Relaxed structures: Ir(111) on AlF3(01−12) (rhombohedral trifluoride structure)

The metal film is strained to fit the substrate, and the learned potential PET-MAD placed it. DFT then relaxed the substrate's upper half and the film's two nearest planes, with the rest of the film rigid.

The substrate's slab alone (24 Al and 72 F atoms), relaxed in r2SCAN+rVV10:
96
Lattice="4.8015 0 0 0 20.0088 0 0 0 30.2634" pbc="T T F"
F 2.884 2.199 5.5
F 2.884 7.201 5.5
F 2.884 12.204 5.5
F 2.884 17.206 5.5
F 1.29 0.629 6.813
F 1.29 5.631 6.813
F 1.29 10.633 6.813
F 1.29 15.635 6.813
F 0.893 3.173 6.856
F 0.893 8.175 6.856
F 0.893 13.177 6.856
F 0.893 18.179 6.856
Al 2.368 2.1 7.082
Al 2.368 7.102 7.082
Al 2.368 12.104 7.082
Al 2.368 17.106 7.082
Al 0.002 4.584 7.382
Al 0.002 9.586 7.382
Al 0.002 14.588 7.382
Al 0.002 19.59 7.382
F 3.769 0.99 7.54
F 3.769 5.992 7.54
F 3.769 10.994 7.54
F 3.769 15.997 7.54
F 3.357 3.596 7.564
F 3.357 8.598 7.564
F 3.357 13.6 7.564
F 3.357 18.602 7.564
F 1.941 2.004 8.924
F 1.941 7.006 8.924
F 1.941 12.009 8.924
F 1.941 17.011 8.924
F 0.547 4.514 9.027
F 0.547 9.516 9.027
F 0.547 14.518 9.027
F 0.547 19.52 9.027
F 3.358 0.427 10.357
F 3.844 2.929 10.357
F 3.358 5.43 10.357
F 3.844 7.931 10.357
F 3.358 10.432 10.357
F 3.844 12.933 10.357
F 3.358 15.434 10.357
F 3.844 17.935 10.357
Al 2.401 1.911 10.707
Al 0 4.412 10.707
Al 2.401 6.913 10.707
Al 0 9.414 10.707
Al 2.401 11.915 10.707
Al 0 14.417 10.707
Al 2.401 16.918 10.707
Al 0 19.419 10.707
F 0.966 0.895 11.068
F 1.444 3.383 11.068
F 0.966 5.898 11.068
F 1.444 8.385 11.068
F 0.966 10.9 11.068
F 1.444 13.387 11.068
F 0.966 15.902 11.068
F 1.444 18.39 11.068
F 2.958 1.808 12.387
F 2.958 6.811 12.387
F 2.958 11.813 12.387
F 2.958 16.815 12.387
F 4.345 4.319 12.489
F 4.345 9.321 12.489
F 4.345 14.323 12.489
F 4.345 19.325 12.489
F 0.964 2.727 13.85
F 0.964 7.729 13.85
F 0.964 12.731 13.85
F 0.964 17.733 13.85
F 1.375 0.33 13.872
F 1.375 5.332 13.872
F 1.375 10.334 13.872
F 1.375 15.336 13.872
Al 2.411 1.738 14.03
Al 2.411 6.74 14.03
Al 2.411 11.742 14.03
Al 2.411 16.744 14.03
Al 4.777 4.222 14.332
Al 4.777 9.225 14.332
Al 4.777 14.227 14.332
Al 4.777 19.229 14.332
F 3.696 0.689 14.602
F 3.303 3.148 14.559
F 3.696 5.692 14.602
F 3.303 8.15 14.559
F 3.696 10.694 14.602
F 3.303 13.152 14.559
F 3.696 15.696 14.602
F 3.303 18.154 14.559
F 0.492 4.125 15.913
F 0.492 9.127 15.913
F 0.492 14.129 15.913
F 0.492 19.131 15.913

The strained film alone (56 Ir atoms), relaxed in r2SCAN+rVV10:
56
Lattice="4.8015 0 0 0 20.0088 0 0 0 30.2634" pbc="T T F"
Ir 1.761 0.331 18.103
Ir 4.162 1.76 18.103
Ir 1.761 3.189 18.103
Ir 4.162 4.618 18.103
Ir 1.761 6.047 18.103
Ir 4.162 7.477 18.103
Ir 1.761 8.906 18.103
Ir 4.162 10.335 18.103
Ir 1.761 11.764 18.103
Ir 4.162 13.193 18.103
Ir 1.761 14.623 18.103
Ir 4.162 16.052 18.103
Ir 1.761 17.481 18.103
Ir 4.162 18.91 18.103
Ir 3.381 0.33 20.225
Ir 0.98 1.76 20.225
Ir 3.381 3.189 20.225
Ir 0.98 4.618 20.225
Ir 3.381 6.047 20.225
Ir 0.98 7.476 20.225
Ir 3.381 8.905 20.225
Ir 0.98 10.335 20.225
Ir 3.381 11.764 20.225
Ir 0.98 13.193 20.225
Ir 3.381 14.622 20.225
Ir 0.98 16.052 20.225
Ir 3.381 17.481 20.225
Ir 0.98 18.91 20.225
Ir 0.197 0.331 22.35
Ir 2.598 1.76 22.35
Ir 0.197 3.189 22.35
Ir 2.598 4.618 22.35
Ir 0.197 6.048 22.35
Ir 2.598 7.477 22.35
Ir 0.197 8.906 22.35
Ir 2.598 10.335 22.35
Ir 0.197 11.764 22.35
Ir 2.598 13.194 22.35
Ir 0.197 14.623 22.35
Ir 2.598 16.052 22.35
Ir 0.197 17.481 22.35
Ir 2.598 18.91 22.35
Ir 1.797 0.331 24.563
Ir 4.198 1.76 24.563
Ir 1.797 3.189 24.563
Ir 4.198 4.618 24.563
Ir 1.797 6.048 24.563
Ir 4.198 7.477 24.563
Ir 1.797 8.906 24.563
Ir 4.198 10.335 24.563
Ir 1.797 11.764 24.563
Ir 4.198 13.194 24.563
Ir 1.797 14.623 24.563
Ir 4.198 16.052 24.563
Ir 1.797 17.481 24.563
Ir 4.198 18.91 24.563
